Relaxed surfaces of MoMg2B4 (R-3m)

Miller indices refer to the conventional cell with roughly a = 3.0 Å, c = 27.9 Å. A slab's termination, or an adsorbate's site, needn't be the most stable one. Unless it was free, the lattice is the bulk crystal's, which may come from another functional.

A (0001) slab (4 B, 2 Mg and 1 Mo atoms), relaxed in RPBE:
7
Lattice="3.0519 0 0 -1.5259 2.643 0 0 0 21.5503" pbc="T T F"
Mg 0 0 7.201
B 1.526 0.881 9.091
B 0 1.762 9.091
Mo 0 0 10.775
B 1.526 0.881 12.459
B 0 1.762 12.459
Mg 0 0 14.349

A (0001) slab with Cl added as an adsorbate (16 B, 1 Cl, 8 Mg and 4 Mo atoms), relaxed in RPBE with the first 16 atoms held:
29
Lattice="6.1037 0 0 -3.0519 5.286 0 0 0 21.5503" pbc="T T F"
Mg 0 0 5.951
Mg 3.052 0 5.951
Mg -1.526 2.643 5.951
Mg 1.526 2.643 5.951
B 1.526 0.881 7.841
B 4.578 0.881 7.841
B 0 1.762 7.841
B 3.052 1.762 7.841
B 0 3.524 7.841
B 3.052 3.524 7.841
B -1.526 4.405 7.841
B 1.526 4.405 7.841
Mo 0 0 9.525
Mo 3.052 0 9.525
Mo -1.526 2.643 9.525
Mo 1.526 2.643 9.525
B 1.526 0.881 11.166
B 4.578 0.868 11.226
B 0.002 1.761 11.193
B 3.05 1.761 11.193
B 0.011 3.531 11.226
B 3.04 3.531 11.226
B -1.526 4.407 11.193
B 1.526 4.405 11.246
Mg -1.526 2.643 12.997
Mg 0.042 0.024 13.069
Mg 3.01 0.024 13.069
Mg 1.526 2.595 13.069
Cl 1.526 4.405 14.868

A (0001) slab with Cl added as an adsorbate (16 B, 1 Cl, 8 Mg and 4 Mo atoms), relaxed in RPBE with the first 16 atoms held:
29
Lattice="6.1037 0 0 -3.0519 5.286 0 0 0 21.5503" pbc="T T F"
Mg 0 0 5.951
Mg 3.052 0 5.951
Mg -1.526 2.643 5.951
Mg 1.526 2.643 5.951
B 1.526 0.881 7.841
B 4.578 0.881 7.841
B 0 1.762 7.841
B 3.052 1.762 7.841
B 0 3.524 7.841
B 3.052 3.524 7.841
B -1.526 4.405 7.841
B 1.526 4.405 7.841
Mo 0 0 9.525
Mo 3.052 0 9.525
Mo -1.526 2.643 9.525
Mo 1.526 2.643 9.525
B 1.525 0.873 11.204
B 4.577 0.881 11.175
B 0 1.762 11.175
B 3.053 1.77 11.204
B -0.008 3.527 11.204
B 3.056 3.527 11.25
B -1.53 4.402 11.25
B 1.534 4.402 11.204
Mg 3.073 0.012 13.035
Mg 1.505 2.631 13.035
Mg -0.03 0.052 13.053
Mg -1.496 2.591 13.053
Cl -2.289 3.964 14.929

A (0001) slab with Cl added as an adsorbate (16 B, 1 Cl, 8 Mg and 4 Mo atoms), relaxed in RPBE with the first 16 atoms held:
29
Lattice="6.1037 0 0 -3.0519 5.286 0 0 0 21.5503" pbc="T T F"
Mg 0 0 5.951
Mg 3.052 0 5.951
Mg -1.526 2.643 5.951
Mg 1.526 2.643 5.951
B 1.526 0.881 7.841
B 4.578 0.881 7.841
B 0 1.762 7.841
B 3.052 1.762 7.841
B 0 3.524 7.841
B 3.052 3.524 7.841
B -1.526 4.405 7.841
B 1.526 4.405 7.841
Mo 0 0 9.525
Mo 3.052 0 9.525
Mo -1.526 2.643 9.525
Mo 1.526 2.643 9.525
B 1.533 0.885 11.226
B 4.57 0.885 11.226
B 0 1.77 11.226
B 3.052 1.762 11.153
B 0 3.524 11.153
B 3.052 3.516 11.226
B -1.519 4.401 11.226
B 1.519 4.401 11.226
Mg 0 0 12.879
Mg 3.052 0 13.08
Mg -1.526 2.643 13.08
Mg 1.526 2.643 13.08
Cl 0 0 15.159

A (0001) slab with OH added as an adsorbate (16 B, 1 H, 8 Mg, 4 Mo and 1 O atoms), relaxed in RPBE with the first 16 atoms held:
30
Lattice="6.1037 0 0 -3.0519 5.286 0 0 0 21.5503" pbc="T T F"
Mg 0 0 5.951
Mg 3.052 0 5.951
Mg -1.526 2.643 5.951
Mg 1.526 2.643 5.951
B 1.526 0.881 7.841
B 4.578 0.881 7.841
B 0 1.762 7.841
B 3.052 1.762 7.841
B 0 3.524 7.841
B 3.052 3.524 7.841
B -1.526 4.405 7.841
B 1.526 4.405 7.841
Mo 0 0 9.525
Mo 3.052 0 9.525
Mo -1.526 2.643 9.525
Mo 1.526 2.643 9.525
B 1.523 0.883 11.203
B 4.581 0.883 11.203
B 0 1.762 11.178
B 3.052 1.773 11.218
B 0 3.52 11.203
B 3.052 3.524 11.203
B -1.536 4.399 11.218
B 1.536 4.399 11.218
Mg 3.052 0 13.014
Mg 0 0.024 13.122
Mg -1.505 2.631 13.122
Mg 1.506 2.631 13.121
O 3.052 3.524 14.196
H 3.052 3.524 15.167

A (0001) slab with OH added as an adsorbate (16 B, 1 H, 8 Mg, 4 Mo and 1 O atoms), relaxed in RPBE with the first 16 atoms held:
30
Lattice="6.1037 0 0 -3.0519 5.286 0 0 0 21.5503" pbc="T T F"
Mg 0 0 5.951
Mg 3.052 0 5.951
Mg -1.526 2.643 5.951
Mg 1.526 2.643 5.951
B 1.526 0.881 7.841
B 4.578 0.881 7.841
B 0 1.762 7.841
B 3.052 1.762 7.841
B 0 3.524 7.841
B 3.052 3.524 7.841
B -1.526 4.405 7.841
B 1.526 4.405 7.841
Mo 0 0 9.525
Mo 3.052 0 9.525
Mo -1.526 2.643 9.525
Mo 1.526 2.643 9.525
B 1.526 0.878 11.222
B 4.578 0.881 11.185
B 0.006 1.758 11.209
B 3.045 1.758 11.209
B -0.006 3.528 11.209
B 3.058 3.528 11.209
B -1.526 4.408 11.222
B 1.526 4.405 11.185
Mg 3.113 0 13.084
Mg 6.042 0 13.084
Mg 1.526 2.635 13.078
Mg -1.526 2.651 13.078
O 1.526 0 14.283
H 1.525 0 15.251
